Relaxed structures: Pm-3n Nb3Au(100) on P41212 TeO2(100)

4 cells of Nb3Au(100) on 3 of TeO2(100), with [011] along [001]; the film is strained by +3.3% and −2.6% in the plane and +0.1% along its normal. The learned potential PET-MAD placed the film on the substrate, for up to three pairs of terminations. DFT then relaxed up to 6 Å on each side of the interface, with the rest of the substrate held and the rest of the film rigid, and the same atoms of each slab alone.

The interface (20 Au, 60 Nb, 96 O and 48 Te atoms), relaxed in r2SCAN+rVV10:
224
Lattice="0 7.6001 0 -14.3277 0 0 0 0 44.8" pbc="T T F"
Te -9.652 7.51 6.568
Te -4.876 7.51 6.568
Te -0.1 7.51 6.568
O -11.146 6.397 6.743
O -6.37 6.397 6.743
O -1.594 6.397 6.743
O -10.268 1.507 7.305
O -5.492 1.507 7.305
O -0.716 1.507 7.305
O -12.676 4.142 7.539
O -7.9 4.142 7.539
O -3.124 4.142 7.539
O -13.444 6.99 8.127
O -8.668 6.99 8.127
O -3.892 6.99 8.127
Te -12.086 5.553 8.524
Te -7.31 5.553 8.524
Te -2.534 5.553 8.524
Te -11.851 2.028 8.777
Te -7.075 2.028 8.777
Te -2.299 2.028 8.777
O -10.704 3.411 9.361
O -5.928 3.411 9.361
O -1.153 3.411 9.361
O -11.209 0.584 9.866
O -6.433 0.584 9.866
O -1.657 0.584 9.866
O -13.604 5.252 9.959
O -8.828 5.252 9.959
O -4.053 5.252 9.959
O -13.086 2.409 10.422
O -8.31 2.409 10.422
O -3.534 2.409 10.422
Te -14.211 3.823 11.027
Te -9.435 3.823 11.027
Te -4.66 3.823 11.027
Te -9.685 0.014 11.188
Te -4.909 0.014 11.188
Te -0.133 0.014 11.188
O -10.81 6.19 11.737
O -6.035 6.19 11.737
O -1.259 6.19 11.737
O -12.596 4.289 12.287
O -7.82 4.289 12.287
O -3.044 4.289 12.287
O -10.208 1.411 12.365
O -5.432 1.411 12.365
O -0.656 1.411 12.365
O -13.172 7.111 12.864
O -8.396 7.111 12.864
O -3.62 7.111 12.864
Te -12.049 5.7 13.411
Te -7.273 5.7 13.411
Te -2.497 5.7 13.411
Te -11.831 1.9 13.629
Te -7.055 1.9 13.629
Te -2.279 1.9 13.629
O -10.707 3.311 14.177
O -5.931 3.311 14.177
O -1.155 3.311 14.177
O -13.671 5.211 14.675
O -8.895 5.211 14.675
O -4.119 5.211 14.675
O -11.283 0.489 14.753
O -6.507 0.489 14.753
O -1.731 0.489 14.753
O -13.095 2.389 15.251
O -8.319 2.389 15.251
O -3.543 2.389 15.251
Te -14.218 3.8 15.799
Te -9.443 3.8 15.799
Te -4.667 3.8 15.799
Te -9.661 0 16.017
Te -4.885 0 16.017
Te -0.109 0 16.017
O -10.784 6.189 16.564
O -6.008 6.189 16.564
O -1.233 6.189 16.564
O -10.208 1.411 17.14
O -5.432 1.411 17.14
O -0.656 1.411 17.14
O -12.596 4.289 17.063
O -7.82 4.289 17.063
O -3.044 4.289 17.063
O -13.172 7.111 17.639
O -8.396 7.111 17.639
O -3.62 7.111 17.639
Te -12.049 5.7 18.187
Te -7.273 5.7 18.187
Te -2.497 5.7 18.187
Te -11.831 1.9 18.405
Te -7.055 1.9 18.405
Te -2.279 1.9 18.405
O -10.707 3.311 18.952
O -5.931 3.311 18.952
O -1.155 3.311 18.952
O -11.283 0.489 19.529
O -6.507 0.489 19.529
O -1.731 0.489 19.529
O -13.671 5.211 19.451
O -8.895 5.211 19.451
O -4.119 5.211 19.451
O -8.377 2.291 19.993
O -13.079 2.437 20.1
O -3.519 2.443 20.061
Te -14.301 3.82 20.564
Te -9.403 3.765 20.571
Te -4.702 3.808 20.579
Te -9.599 7.572 20.794
Te -4.838 7.598 20.796
Te -0.089 0.098 20.965
O -10.739 6.067 21.236
O -5.962 6.156 21.163
O -1.214 6.151 21.509
O -7.761 4.159 21.715
O -5.484 1.396 22.003
O -12.941 4.495 22.02
O -10.268 1.233 22.095
O -0.709 1.374 22.117
O -3.214 4.31 22.121
O -8.356 7.038 22.283
O -12.982 7.208 22.393
O -3.715 7.07 22.453
Te -11.902 2.082 22.878
Te -7.267 5.57 22.855
Te -11.833 5.722 22.888
Te -2.435 5.77 22.982
O -10.945 3.599 23.386
Te -6.059 1.305 23.924
O -1.068 3.852 23.921
Te -2.063 2.34 24.206
O -8.613 5.176 24.183
O -6.056 3.152 24.285
O -11.828 1.242 24.558
O -4.376 1.297 24.778
O -1.205 1.297 25.661
Te -9.185 2.539 25.689
O -3.021 3.243 25.75
Te -5.577 5.805 25.702
Te -13.257 6.206 25.695
O -13.645 2.974 26.043
O -10.139 6.582 26.049
Nb -8.578 5.604 26.092
Nb -4.929 2.865 26.227
O -6.363 1.436 26.332
Nb -11.984 2.251 26.316
O -2.605 5.645 26.356
Nb -1.367 7.035 26.54
Nb -0.373 2.169 27.552
Nb -2.333 3.941 27.707
Nb -11.077 5.958 27.683
Nb -5.847 0.152 27.926
Nb -12.983 0.291 28.032
Au -3.158 1.14 28.02
Nb -7.521 2.084 27.956
Au -6.674 4.811 28.009
Nb -3.916 5.931 28.017
Nb -9.494 3.975 28.083
Au -13.916 5.031 28.097
Au -10.181 1.121 28.152
Nb -4.798 3.093 29.126
Nb -12.04 3.138 29.201
Nb -8.368 6.843 29.155
Nb -1.3 6.986 29.216
Nb -11.172 0.27 30.53
Au -6.653 1.222 30.492
Au -13.909 1.291 30.482
Nb -2.252 2.183 30.487
Nb -7.566 4.041 30.547
Nb -0.416 4.067 30.494
Au -3.063 4.978 30.503
Au -10.302 5.1 30.511
Nb -12.962 6.006 30.55
Nb -5.814 5.952 30.486
Nb -3.99 0.192 30.576
Nb -9.368 2.218 30.581
Nb -12.056 3.13 31.811
Nb -4.895 3.114 31.846
Nb -8.467 6.946 31.819
Nb -1.323 6.918 31.86
Nb -12.987 0.243 33.1
Nb -5.823 0.243 33.1
Au -10.267 1.234 33.103
Au -3.103 1.234 33.103
Nb -7.545 2.219 33.099
Nb -0.381 2.219 33.099
Nb -9.405 4.043 33.1
Nb -2.241 4.043 33.1
Au -13.849 5.034 33.103
Au -6.685 5.034 33.103
Nb -11.127 6.019 33.099
Nb -3.963 6.019 33.099
Nb -12.061 3.127 34.443
Nb -4.897 3.127 34.443
Nb -8.479 6.927 34.443
Nb -1.315 6.927 34.443
Au -13.849 1.224 35.624
Au -6.686 1.224 35.624
Au -10.268 5.024 35.624
Au -3.104 5.024 35.624
Nb -11.134 0.244 35.692
Nb -3.971 0.244 35.692
Nb -9.398 2.215 35.698
Nb -2.234 2.215 35.698
Nb -7.553 4.044 35.692
Nb -0.389 4.044 35.692
Nb -12.979 6.015 35.698
Nb -5.816 6.015 35.698
Nb -12.061 3.131 37.1
Nb -4.897 3.131 37.1
Nb -8.479 6.931 37.1
Nb -1.315 6.931 37.1
Nb -12.981 0.33 38.118
Nb -5.817 0.33 38.118
Nb -7.56 2.122 38.12
Nb -0.396 2.122 38.12
Nb -9.399 4.13 38.118
Nb -2.235 4.13 38.118
Nb -11.142 5.922 38.12
Nb -3.978 5.922 38.12
Au -10.269 1.227 38.229
Au -3.105 1.227 38.229
Au -13.851 5.027 38.229
Au -6.687 5.027 38.229

The strained slab of Pm-3n Nb3Au(100) alone (20 Au and 60 Nb atoms), relaxed in r2SCAN+rVV10:
80
Lattice="0 7.6001 0 -14.3277 0 0 0 0 25.6" pbc="T T F"
Nb -12.092 3.091 7.056
Nb -4.928 3.091 7.056
Nb -8.51 6.891 7.056
Nb -1.346 6.891 7.056
Au -10.3 1.191 8.013
Au -3.137 1.191 8.013
Au -13.882 4.991 8.013
Au -6.718 4.991 8.013
Nb -13.03 0.271 8.298
Nb -5.866 0.271 8.298
Nb -7.57 2.113 8.298
Nb -0.406 2.113 8.298
Nb -9.448 4.071 8.298
Nb -2.284 4.071 8.298
Nb -11.151 5.913 8.298
Nb -3.988 5.913 8.298
Nb -12.091 3.093 9.489
Nb -4.927 3.092 9.489
Nb -8.509 6.893 9.489
Nb -1.345 6.893 9.489
Nb -11.182 0.212 10.745
Nb -4.018 0.212 10.745
Nb -9.416 2.174 10.738
Nb -2.252 2.174 10.738
Nb -7.6 4.012 10.745
Nb -0.436 4.012 10.745
Nb -12.998 5.974 10.738
Nb -5.834 5.974 10.738
Au -13.881 1.193 10.86
Au -6.717 1.193 10.86
Au -10.299 4.993 10.86
Au -3.135 4.993 10.86
Nb -12.091 3.096 12.152
Nb -4.927 3.096 12.152
Nb -8.509 6.896 12.152
Nb -1.345 6.896 12.152
Nb -13.019 0.207 13.385
Nb -5.855 0.207 13.385
Au -10.299 1.199 13.387
Au -3.135 1.199 13.387
Nb -7.577 2.184 13.383
Nb -0.413 2.184 13.383
Nb -9.437 4.007 13.385
Nb -2.273 4.007 13.385
Au -13.881 4.999 13.387
Au -6.717 4.999 13.387
Nb -11.159 5.984 13.383
Nb -3.995 5.984 13.383
Nb -12.093 3.092 14.727
Nb -4.929 3.092 14.727
Nb -8.511 6.892 14.727
Nb -1.347 6.892 14.727
Au -13.881 1.189 15.908
Au -6.718 1.189 15.908
Au -10.3 4.989 15.908
Au -3.136 4.989 15.908
Nb -11.166 0.209 15.976
Nb -4.003 0.209 15.976
Nb -9.43 2.179 15.982
Nb -2.266 2.179 15.982
Nb -7.585 4.009 15.976
Nb -0.421 4.009 15.976
Nb -13.011 5.979 15.982
Nb -5.848 5.979 15.982
Nb -12.093 3.095 17.384
Nb -4.929 3.095 17.384
Nb -8.511 6.895 17.384
Nb -1.347 6.895 17.384
Nb -13.013 0.294 18.402
Nb -5.849 0.294 18.402
Nb -7.592 2.087 18.404
Nb -0.428 2.087 18.404
Nb -9.431 4.094 18.402
Nb -2.267 4.094 18.402
Nb -11.174 5.887 18.404
Nb -4.01 5.887 18.404
Au -10.301 1.192 18.513
Au -3.137 1.192 18.513
Au -13.883 4.992 18.513
Au -6.719 4.992 18.513
